Relaxed surfaces of Ta2O5 (I41/amd)

Miller indices refer to the conventional cell with roughly a = 3.9 Å, c = 26.2 Å. A slab's termination, or an adsorbate's site, needn't be the most stable one. Unless it was free, the lattice is the bulk crystal's, which may come from another functional.

A (001) slab with H2O added as an adsorbate (2 H, 41 O and 16 Ta atoms), relaxed in r2SCAN with the first 16 atoms held:
59
Lattice="7.7025 0 0 0 7.7025 0 0 0 26.2538" pbc="T T F"
O 1.92 0.002 6.405
O 5.771 0.004 6.405
O 3.845 1.928 6.356
O 7.696 1.928 6.357
O 1.92 3.853 6.406
O 5.771 3.855 6.405
O 3.845 5.78 6.357
O 7.696 5.779 6.357
Ta 1.919 1.927 6.747
Ta 5.77 1.932 6.747
Ta 1.914 5.779 6.747
Ta 5.765 5.784 6.747
O 1.919 1.926 8.624
O 5.768 1.933 8.624
O 1.914 5.778 8.624
O 5.767 5.784 8.625
Ta 1.907 1.916 10.527
Ta 5.757 1.929 10.52
Ta 1.912 5.789 10.526
Ta 5.763 5.777 10.52
O 3.841 1.938 10.556
O 7.691 1.922 10.556
O 3.841 5.767 10.555
O 7.691 5.783 10.557
O 1.927 0.002 11.035
O 5.758 0.001 11.037
O 1.91 3.853 11.047
O 5.774 3.853 11.038
O 1.92 1.92 12.722
O 5.769 1.927 12.707
O 1.921 5.788 12.716
O 5.769 5.777 12.706
O 3.849 0.002 13.222
Ta 5.778 0.001 13.211
O 7.699 0.002 13.182
Ta 1.934 3.856 13.207
O 3.847 3.852 13.192
Ta 5.785 3.852 13.219
O 7.695 3.851 13.198
Ta 1.923 0.002 13.285
O 1.911 3.884 15.111
O 5.76 3.852 15.123
O 5.808 7.69 15.116
O 1.902 7.697 15.168
Ta 5.751 3.843 16.992
Ta 1.901 3.878 16.977
Ta 5.795 7.694 16.984
Ta 1.955 0.037 17.093
O 1.899 1.942 17.315
O 5.745 1.921 17.334
O 7.66 -0.001 17.449
O 3.825 3.849 17.394
O 7.676 3.845 17.394
O 1.903 5.761 17.365
O 5.752 5.77 17.352
O 3.854 7.695 17.391
H 0.844 7.542 19.434
O 1.811 7.616 19.392
H 2.143 6.725 19.564

A (001) slab with H2O added as an adsorbate (2 H, 41 O and 16 Ta atoms), relaxed in r2SCAN with the first 16 atoms held:
59
Lattice="7.7025 0 0 0 7.7025 0 0 0 26.2538" pbc="T T F"
O 1.92 0.002 6.405
O 5.771 0.004 6.405
O 3.845 1.928 6.356
O 7.696 1.928 6.357
O 1.92 3.853 6.406
O 5.771 3.855 6.405
O 3.845 5.78 6.357
O 7.696 5.779 6.357
Ta 1.919 1.927 6.747
Ta 5.77 1.932 6.747
Ta 1.914 5.779 6.747
Ta 5.765 5.784 6.747
O 1.919 1.926 8.624
O 5.768 1.933 8.624
O 1.914 5.778 8.624
O 5.767 5.784 8.625
Ta 1.994 1.913 10.539
O 0.008 1.97 10.537
Ta 5.844 1.965 10.51
Ta 1.975 5.74 10.54
O 3.851 5.811 10.525
Ta 5.82 5.828 10.511
O 3.868 1.927 10.555
O 7.694 5.779 10.563
O 5.781 0.043 11.043
O 5.711 3.892 11.036
O 1.902 7.685 11.045
O 1.924 3.837 11.091
O 1.893 1.89 12.659
O 5.808 1.977 12.703
O 1.954 5.754 12.698
O 5.633 5.831 12.703
O 7.606 4.043 13.054
O 3.816 0.071 13.212
Ta 5.679 0.077 13.211
O 3.752 3.766 13.25
Ta 5.576 3.926 13.159
Ta 1.823 7.635 13.214
O 7.656 7.606 13.204
Ta 1.697 3.77 13.315
O 0.603 2.341 14.771
H 7.447 2.757 14.941
O 5.788 0.187 15.123
O 5.862 3.904 15.083
O 2.041 4.441 15.132
O 1.974 7.618 15.138
H 1.015 2.199 15.667
Ta 2.001 0.163 16.978
Ta 5.838 0.167 16.984
O 1.979 2.142 17.006
Ta 5.861 4.008 16.961
Ta 2.038 4.171 16.959
O 5.866 2.118 17.35
O 0.086 4.055 17.304
O 5.843 5.959 17.288
O 0.075 0.206 17.369
O 3.918 0.219 17.404
O 3.933 4.041 17.376
O 2.009 5.999 17.545

A (001) slab with H2O added as an adsorbate (2 H, 41 O and 16 Ta atoms), relaxed in r2SCAN with the first 16 atoms held:
59
Lattice="7.7025 0 0 0 7.7025 0 0 0 26.2538" pbc="T T F"
O 1.92 0.002 6.405
O 5.771 0.004 6.405
O 3.845 1.928 6.356
O 7.696 1.928 6.357
O 1.92 3.853 6.406
O 5.771 3.855 6.405
O 3.845 5.78 6.357
O 7.696 5.779 6.357
Ta 1.919 1.927 6.747
Ta 5.77 1.932 6.747
Ta 1.914 5.779 6.747
Ta 5.765 5.784 6.747
O 1.919 1.926 8.624
O 5.768 1.933 8.624
O 1.914 5.778 8.624
O 5.767 5.784 8.625
Ta 1.883 1.896 10.537
Ta 5.733 1.939 10.509
Ta 1.888 5.806 10.537
Ta 5.737 5.771 10.51
O 7.683 1.913 10.56
O 3.838 1.966 10.558
O 3.839 5.735 10.556
O 7.684 5.785 10.562
O 1.95 0 10.993
O 5.733 0.002 11.02
O 5.79 3.854 11.038
O 1.9 3.85 11.078
O 5.773 1.935 12.684
O 1.932 5.794 12.739
O 5.77 5.771 12.693
O 1.929 1.905 12.751
Ta 5.787 0.005 13.146
O 0.001 7.698 13.134
Ta 1.972 3.85 13.193
O 3.867 3.848 13.215
O 0.004 3.851 13.228
Ta 5.822 3.853 13.199
O 3.865 -0.001 13.287
Ta 1.921 7.696 13.416
O 5.91 0.053 15.069
O 5.77 3.846 15.125
O 1.924 3.895 15.118
O 1.828 7.683 15.243
Ta 5.748 0.056 16.891
Ta 1.922 3.914 16.966
Ta 5.76 3.88 16.972
O 3.906 0.147 17.134
Ta 2.02 0.099 17.35
O 5.997 1.883 17.315
O 1.733 1.95 17.315
O 2.061 5.752 17.335
O 5.647 5.782 17.273
O 3.864 3.682 17.376
O 7.691 4.011 17.388
O 7.656 7.319 17.524
H 7.67 6.354 17.652
O 2.123 0.031 19.256
H 2.275 6.928 19.752

A (001) slab with NH3 added as an adsorbate (3 H, 1 N, 40 O and 16 Ta atoms), relaxed in r2SCAN with the first 16 atoms held:
60
Lattice="7.7025 0 0 0 7.7025 0 0 0 26.2538" pbc="T T F"
O 1.92 0.002 6.405
O 5.771 0.004 6.405
O 3.845 1.928 6.356
O 7.696 1.928 6.357
O 1.92 3.853 6.406
O 5.771 3.855 6.405
O 3.845 5.78 6.357
O 7.696 5.779 6.357
Ta 1.919 1.927 6.747
Ta 5.77 1.932 6.747
Ta 1.914 5.779 6.747
Ta 5.765 5.784 6.747
O 1.919 1.926 8.624
O 5.768 1.933 8.624
O 1.914 5.778 8.624
O 5.767 5.784 8.625
Ta 1.896 1.9 10.538
Ta 5.745 1.935 10.509
Ta 1.891 5.807 10.537
Ta 5.74 5.767 10.51
O 7.686 1.905 10.56
O 3.842 1.983 10.556
O 3.839 5.717 10.555
O 7.685 5.794 10.56
O 1.968 0.002 10.987
O 5.802 3.85 11.044
O 5.715 7.702 11.015
O 1.89 3.853 11.087
O 1.932 1.914 12.744
O 5.766 1.934 12.694
O 1.929 5.795 12.749
O 5.766 5.765 12.684
O 7.7 0.008 13.08
Ta 5.777 7.696 13.144
Ta 5.811 3.848 13.201
Ta 1.962 3.854 13.201
O 3.861 3.858 13.227
O 3.864 0.006 13.314
O 7.701 3.854 13.254
Ta 1.902 0.004 13.409
O 1.929 3.842 15.142
O 5.756 3.844 15.132
O 5.977 7.639 15.055
O 1.765 0.008 15.224
Ta 5.729 7.64 16.868
Ta 1.927 3.824 16.988
Ta 5.759 3.81 16.978
O 3.876 7.601 16.963
O 5.629 1.926 17.3
O 5.935 5.824 17.329
O 2.015 1.971 17.393
O 7.671 3.735 17.389
O 3.843 4.019 17.397
O 1.737 5.779 17.417
Ta 2.01 7.646 17.353
O 7.627 0.376 17.521
H 7.635 1.336 17.68
N 2.222 0.008 19.325
H 2.383 0.85 19.856
H 2.181 6.905 19.932

A (001) slab with NH3 added as an adsorbate (3 H, 1 N, 40 O and 16 Ta atoms), relaxed in r2SCAN with the first 16 atoms held:
60
Lattice="7.7025 0 0 0 7.7025 0 0 0 26.2538" pbc="T T F"
O 1.92 0.002 6.405
O 5.771 0.004 6.405
O 3.845 1.928 6.356
O 7.696 1.928 6.357
O 1.92 3.853 6.406
O 5.771 3.855 6.405
O 3.845 5.78 6.357
O 7.696 5.779 6.357
Ta 1.919 1.927 6.747
Ta 5.77 1.932 6.747
Ta 1.914 5.779 6.747
Ta 5.765 5.784 6.747
O 1.919 1.926 8.624
O 5.768 1.933 8.624
O 1.914 5.778 8.624
O 5.767 5.784 8.625
Ta 1.906 1.915 10.528
Ta 5.757 1.932 10.519
Ta 1.911 5.793 10.528
Ta 5.762 5.779 10.519
O 3.841 1.937 10.557
O 7.69 1.93 10.556
O 3.842 5.771 10.556
O 7.691 5.777 10.557
O 1.92 0.003 11.029
O 5.764 0.004 11.034
O 5.771 3.855 11.04
O 1.913 3.854 11.053
O 1.919 1.92 12.723
O 5.77 1.931 12.705
O 1.919 5.788 12.721
O 5.769 5.778 12.705
O 3.848 0.004 13.204
Ta 5.777 0.004 13.205
O 7.696 0.003 13.191
Ta 1.932 3.854 13.206
O 3.848 3.854 13.199
Ta 5.783 3.855 13.217
O 7.696 3.855 13.207
Ta 1.925 0.002 13.297
O 5.781 0.003 15.111
O 1.922 3.861 15.116
O 5.762 3.853 15.126
O 1.913 7.701 15.172
Ta 5.774 0.002 16.976
Ta 1.914 3.856 16.979
Ta 5.764 3.853 16.992
Ta 1.92 0.003 17.119
O 3.869 0.001 17.397
O 7.671 0.003 17.418
O 1.918 1.949 17.353
O 5.768 1.929 17.354
O 3.843 3.853 17.412
O 7.692 3.854 17.398
O 1.918 5.76 17.368
O 5.769 5.777 17.352
N 1.977 0.031 19.427
H 2.56 0.802 19.725
H 1.043 0.145 19.802
H 2.373 6.864 19.761

A (001) slab (40 O and 16 Ta atoms), relaxed in r2SCAN with the first 16 atoms held:
56
Lattice="7.7025 0 0 0 7.7025 0 0 0 26.2538" pbc="T T F"
O 1.92 0.002 6.405
O 5.771 0.004 6.405
O 3.845 1.928 6.356
O 7.696 1.928 6.357
O 1.92 3.853 6.406
O 5.771 3.855 6.405
O 3.845 5.78 6.357
O 7.696 5.779 6.357
Ta 1.919 1.927 6.747
Ta 5.77 1.932 6.747
Ta 1.914 5.779 6.747
Ta 5.765 5.784 6.747
O 1.919 1.926 8.624
O 5.768 1.933 8.624
O 1.914 5.778 8.624
O 5.767 5.784 8.625
Ta 1.956 1.929 10.523
Ta 5.807 1.932 10.523
Ta 1.952 5.781 10.523
Ta 5.804 5.783 10.524
O 0 1.928 10.555
O 3.851 1.928 10.556
O 3.849 5.78 10.556
O 7.701 5.78 10.557
O 1.916 0.004 11.04
O 5.767 0.005 11.04
O 1.915 3.855 11.04
O 5.767 3.856 11.039
O 1.905 1.931 12.711
O 5.758 1.933 12.71
O 1.906 5.783 12.711
O 5.756 5.784 12.711
Ta 1.869 0.005 13.228
O 3.823 0.009 13.196
Ta 5.721 0.007 13.228
O 7.674 0.008 13.196
Ta 1.866 3.856 13.227
O 3.822 3.859 13.194
Ta 5.717 3.858 13.228
O 7.673 3.86 13.194
O 1.905 0.005 15.127
O 5.757 0.008 15.127
O 1.905 3.857 15.126
O 5.756 3.856 15.126
Ta 1.907 0.006 17.004
Ta 5.758 0.008 17.004
Ta 1.906 3.858 17.003
Ta 5.757 3.859 17.003
O 1.904 1.932 17.345
O 5.759 1.933 17.346
O 1.908 5.783 17.345
O 5.756 5.784 17.344
O 3.832 0.009 17.394
O 7.683 0.005 17.394
O 3.832 3.856 17.393
O 7.683 3.86 17.393
